Relaxed surfaces of InZr3N2 (P63/mmc)

Miller indices refer to the conventional cell with roughly a = 3.3 Å, c = 20.4 Å. A slab's termination, or an adsorbate's site, needn't be the most stable one. Unless it was free, the lattice is the bulk crystal's, which may come from another functional.

A (10-10) slab with CO added as an adsorbate (CIn12N24OZr36), relaxed in RPBE with the first 40 atoms held:
74
Lattice="6.5788 0 0 0 20.5328 0 0 0 26.3949" pbc="T T F"
In 0 5.133 6.328
In 3.289 5.133 6.328
Zr 1.645 2.533 7.381
Zr 4.934 2.533 7.381
Zr 1.645 7.734 7.381
Zr 4.934 7.734 7.381
N 0 1.243 8.089
N 3.289 1.243 8.089
N 0 9.023 8.089
N 3.289 9.023 8.089
In 1.645 5.133 9.127
In 4.934 5.133 9.127
Zr 1.645 0.06 9.221
Zr 4.934 0.06 9.221
Zr 1.645 10.207 9.221
Zr 4.934 10.207 9.221
Zr 0 2.606 10.048
Zr 3.289 2.606 10.048
Zr 0 7.66 10.048
Zr 3.289 7.66 10.048
N 0 11.597 10.048
N 3.289 11.597 10.048
N 0 19.202 10.048
N 3.289 19.202 10.048
N 1.645 1.331 10.998
N 4.934 1.331 10.998
N 1.645 8.935 10.998
N 4.934 8.935 10.998
Zr 1.645 12.872 10.998
Zr 4.934 12.872 10.998
Zr 1.645 17.927 10.998
Zr 4.934 17.927 10.998
Zr 0 0 11.947
Zr 3.289 0 11.947
In 0 5.133 11.947
In 3.289 5.133 11.947
Zr 0 10.266 11.947
Zr 3.289 10.266 11.947
In 0 15.4 11.947
In 3.289 15.4 11.947
N 1.65 11.66 12.833
N 4.932 11.66 12.827
N 1.644 19.141 12.822
N 4.93 19.138 12.822
Zr 1.644 2.484 12.894
Zr 4.932 2.483 12.894
Zr 1.646 7.776 12.885
Zr 4.934 7.782 12.886
Zr 0.002 12.91 13.831
N 3.286 1.388 13.877
N 6.577 1.385 13.876
N 0.002 8.888 13.872
N 3.291 8.88 13.882
Zr 3.295 12.91 13.859
Zr 3.284 17.842 13.866
Zr 6.574 17.85 13.864
Zr 1.641 20.426 14.643
Zr 4.928 20.429 14.64
Zr 1.65 10.379 14.65
Zr 4.934 10.391 14.653
In 1.625 15.345 14.802
In 4.948 15.363 14.805
N 0.009 11.517 15.67
N 3.277 11.554 15.772
N 3.277 19.292 15.778
N 6.573 19.278 15.775
Zr 1.642 18.006 16.5
Zr 4.909 18.026 16.5
Zr 1.559 12.739 16.711
Zr 4.995 12.783 16.689
In 3.277 15.432 17.56
In 6.515 15.568 17.578
C 6.43 12.81 18.284
O 0.912 12.458 18.868

A (10-10) slab with CO added as an adsorbate (CIn12N24OZr36), relaxed in RPBE with the first 40 atoms held:
74
Lattice="6.5788 0 0 0 20.5328 0 0 0 26.3949" pbc="T T F"
In 0 5.133 6.328
In 3.289 5.133 6.328
Zr 1.645 2.533 7.381
Zr 4.934 2.533 7.381
Zr 1.645 7.734 7.381
Zr 4.934 7.734 7.381
N 0 1.243 8.089
N 3.289 1.243 8.089
N 0 9.023 8.089
N 3.289 9.023 8.089
In 1.645 5.133 9.127
In 4.934 5.133 9.127
Zr 1.645 0.06 9.221
Zr 4.934 0.06 9.221
Zr 1.645 10.207 9.221
Zr 4.934 10.207 9.221
Zr 0 2.606 10.048
Zr 3.289 2.606 10.048
Zr 0 7.66 10.048
Zr 3.289 7.66 10.048
N 0 11.597 10.048
N 3.289 11.597 10.048
N 0 19.202 10.048
N 3.289 19.202 10.048
N 1.645 1.331 10.998
N 4.934 1.331 10.998
N 1.645 8.935 10.998
N 4.934 8.935 10.998
Zr 1.645 12.872 10.998
Zr 4.934 12.872 10.998
Zr 1.645 17.927 10.998
Zr 4.934 17.927 10.998
Zr 0 0 11.947
Zr 3.289 0 11.947
In 0 5.133 11.947
In 3.289 5.133 11.947
Zr 0 10.266 11.947
Zr 3.289 10.266 11.947
In 0 15.4 11.947
In 3.289 15.4 11.947
N 1.645 11.656 12.819
N 4.934 11.659 12.822
N 1.645 19.133 12.82
N 4.934 19.15 12.816
Zr 1.645 2.479 12.897
Zr 4.934 2.482 12.894
Zr 1.645 7.784 12.895
Zr 4.934 7.789 12.898
Zr 3.303 17.881 13.848
Zr 6.565 17.881 13.848
N 3.293 1.384 13.888
N 6.575 1.384 13.888
N 0.001 8.881 13.88
N 3.288 8.881 13.88
Zr 0.003 12.943 13.861
Zr 3.286 12.943 13.861
Zr 1.645 10.37 14.644
Zr 4.934 20.432 14.649
Zr 4.934 10.378 14.651
Zr 1.645 20.413 14.652
In 1.645 15.433 14.787
In 4.934 15.419 14.771
N 3.29 11.518 15.785
N 6.578 11.518 15.785
N 3.298 19.264 15.782
N 6.57 19.264 15.782
Zr 1.645 12.787 16.503
Zr 4.934 12.8 16.503
Zr 4.934 18.02 16.529
Zr 1.645 18.02 16.622
In 3.298 15.34 17.548
In 6.571 15.34 17.548
C 1.645 17.745 18.856
O 1.645 17.758 20.03
